Relaxed point defects in Fe5CoGa2 (Pbam)

Each is one defect in a periodic cell, named by the atoms that it adds and removes. Nearby atoms may have rearranged, and its site needn't be the most stable one. Unless it was free, the lattice is the bulk crystal's, which may come from another functional.

One Co vacancy (Co11Fe60Ga24, net moment 170.3 μB), relaxed in r2SCAN:
95
Lattice="10.3202 0 0 0 10.329 0 0 0 10.8704" pbc="T T T"
Fe 0 0 0
Co 2.581 0.001 0
Fe 5.16 0 0
Co 7.739 -0.001 0
Fe 0.031 2.637 0
Fe 2.595 2.571 0
Fe 5.193 2.614 0
Fe 7.793 2.571 0
Fe 2.563 5.17 0
Co 5.16 5.165 0
Fe 7.757 5.159 0
Fe 5.127 7.715 0
Fe 10.289 7.692 0
Fe 2.528 7.758 0
Fe 7.725 7.758 0
Ga 1.306 1.295 1.805
Fe 3.887 1.285 1.805
Ga 6.468 1.295 1.805
Fe 9.048 1.287 1.808
Fe 1.301 3.889 1.808
Ga 3.881 3.872 1.806
Fe 6.468 3.88 1.81
Ga 9.057 3.886 1.791
Ga 1.264 6.443 1.791
Fe 3.852 6.449 1.81
Fe 9.019 6.44 1.808
Ga 6.439 6.457 1.806
Fe 1.272 9.042 1.808
Ga 3.853 9.035 1.805
Fe 6.433 9.044 1.805
Ga 9.014 9.034 1.805
Fe 0 0 3.619
Co 2.58 0.001 3.621
Fe 5.16 0 3.618
Co 7.74 -0.001 3.621
Fe 2.613 2.548 3.627
Fe 7.769 2.549 3.621
Fe 0.026 2.616 3.619
Fe 5.19 2.614 3.62
Co 0 5.165 3.599
Fe 2.578 5.168 3.622
Co 5.16 5.165 3.621
Fe 7.742 5.161 3.622
Fe 5.131 7.715 3.62
Fe 10.294 7.713 3.619
Fe 2.552 7.78 3.621
Fe 7.708 7.781 3.627
Ga 1.301 1.292 5.435
Fe 3.887 1.283 5.435
Ga 6.463 1.292 5.435
Fe 9.048 1.287 5.435
Fe 1.304 3.881 5.435
Ga 3.883 3.874 5.435
Fe 6.468 3.88 5.435
Ga 9.048 3.876 5.435
Fe 3.852 6.449 5.435
Fe 9.016 6.448 5.435
Ga 1.272 6.453 5.435
Ga 6.437 6.455 5.435
Fe 1.272 9.043 5.435
Ga 3.857 9.037 5.435
Fe 6.433 9.046 5.435
Ga 9.02 9.037 5.435
Co 2.58 0.001 7.25
Co 7.74 -0.001 7.25
Fe 2.613 2.548 7.244
Fe 7.769 2.549 7.249
Fe 2.578 5.168 7.249
Co 5.16 5.165 7.249
Fe 7.742 5.161 7.249
Fe 2.552 7.78 7.249
Fe 7.708 7.781 7.244
Fe 0 0 7.251
Fe 5.16 0 7.252
Fe 0.026 2.616 7.252
Fe 5.19 2.614 7.251
Co 0 5.165 7.271
Fe 5.131 7.715 7.251
Fe 10.294 7.713 7.252
Ga 1.306 1.295 9.065
Fe 3.887 1.285 9.065
Ga 6.468 1.295 9.066
Fe 9.048 1.287 9.062
Fe 1.301 3.889 9.062
Ga 3.881 3.872 9.065
Fe 6.468 3.88 9.061
Ga 9.057 3.886 9.08
Ga 1.264 6.443 9.08
Fe 3.852 6.449 9.061
Fe 9.019 6.44 9.062
Ga 6.439 6.457 9.065
Fe 1.272 9.042 9.062
Ga 3.853 9.035 9.066
Fe 6.433 9.044 9.065
Ga 9.014 9.034 9.065

One Fe vacancy (Co12Fe59Ga24, net moment 169.5 μB), relaxed in r2SCAN:
95
Lattice="10.3202 0 0 0 10.329 0 0 0 10.8704" pbc="T T T"
Co 2.55 0.028 0
Fe 5.154 0 0
Co 7.754 0.005 0
Fe 10.315 0.004 0
Fe 7.769 2.532 0
Fe 2.581 2.57 0
Fe 5.188 2.615 0
Fe 7.761 5.141 0
Co 0.015 5.172 0
Fe 2.587 5.179 0
Co 5.17 5.167 0
Fe 5.134 7.718 0
Fe 10.292 7.698 0
Fe 2.553 7.789 0
Fe 7.717 7.765 0
Ga 1.271 1.319 1.783
Fe 3.869 1.294 1.802
Ga 6.458 1.282 1.809
Fe 9.043 1.282 1.806
Ga 9.079 3.835 1.756
Fe 1.304 3.884 1.789
Ga 3.884 3.884 1.807
Fe 6.477 3.874 1.811
Ga 6.446 6.448 1.808
Fe 9.022 6.427 1.812
Ga 1.29 6.462 1.812
Fe 3.865 6.459 1.81
Ga 3.851 9.048 1.806
Fe 6.431 9.036 1.808
Ga 9.013 9.03 1.808
Fe 1.271 9.057 1.807
Co 2.571 0.011 3.623
Fe 5.149 0.004 3.619
Fe 10.316 0.004 3.618
Fe 7.774 2.543 3.611
Fe 0.022 2.613 3.601
Fe 2.595 2.556 3.614
Fe 5.184 2.612 3.616
Fe 7.748 5.146 3.619
Co -0.001 5.152 3.618
Fe 2.589 5.178 3.628
Co 5.166 5.163 3.622
Fe 5.133 7.718 3.621
Fe 10.293 7.712 3.618
Fe 2.551 7.789 3.62
Fe 7.716 7.764 3.622
Co 7.724 10.309 3.629
Ga 1.289 1.304 5.435
Fe 3.872 1.292 5.435
Ga 6.455 1.291 5.435
Fe 9.036 1.276 5.435
Fe 1.305 3.885 5.435
Ga 3.882 3.872 5.435
Fe 6.47 3.869 5.435
Ga 9.047 3.854 5.435
Ga 6.443 6.448 5.435
Fe 9.022 6.433 5.435
Ga 1.279 6.461 5.435
Fe 3.861 6.454 5.435
Ga 3.853 9.043 5.435
Fe 6.428 9.036 5.435
Ga 9.018 9.028 5.435
Fe 1.271 9.053 5.435
Co 2.571 0.011 7.248
Fe 2.589 5.178 7.243
Co 5.166 5.163 7.248
Fe 5.133 7.718 7.25
Fe 7.716 7.764 7.248
Co 7.724 10.309 7.241
Fe 5.149 0.004 7.252
Fe 10.316 0.004 7.253
Fe 7.774 2.543 7.259
Fe 0.022 2.613 7.27
Fe 2.595 2.556 7.257
Fe 5.184 2.612 7.254
Fe 7.748 5.146 7.252
Co -0.001 5.152 7.252
Fe 10.293 7.712 7.253
Fe 2.551 7.789 7.251
Ga 1.271 1.319 9.087
Fe 3.869 1.294 9.069
Ga 6.458 1.282 9.062
Fe 9.043 1.282 9.065
Ga 9.079 3.835 9.115
Fe 1.304 3.884 9.081
Ga 3.884 3.884 9.064
Fe 6.477 3.874 9.059
Ga 6.446 6.448 9.063
Fe 9.022 6.427 9.058
Ga 1.29 6.462 9.058
Fe 3.865 6.459 9.06
Ga 3.851 9.048 9.065
Fe 6.431 9.036 9.063
Ga 9.013 9.03 9.063
Fe 1.271 9.057 9.064
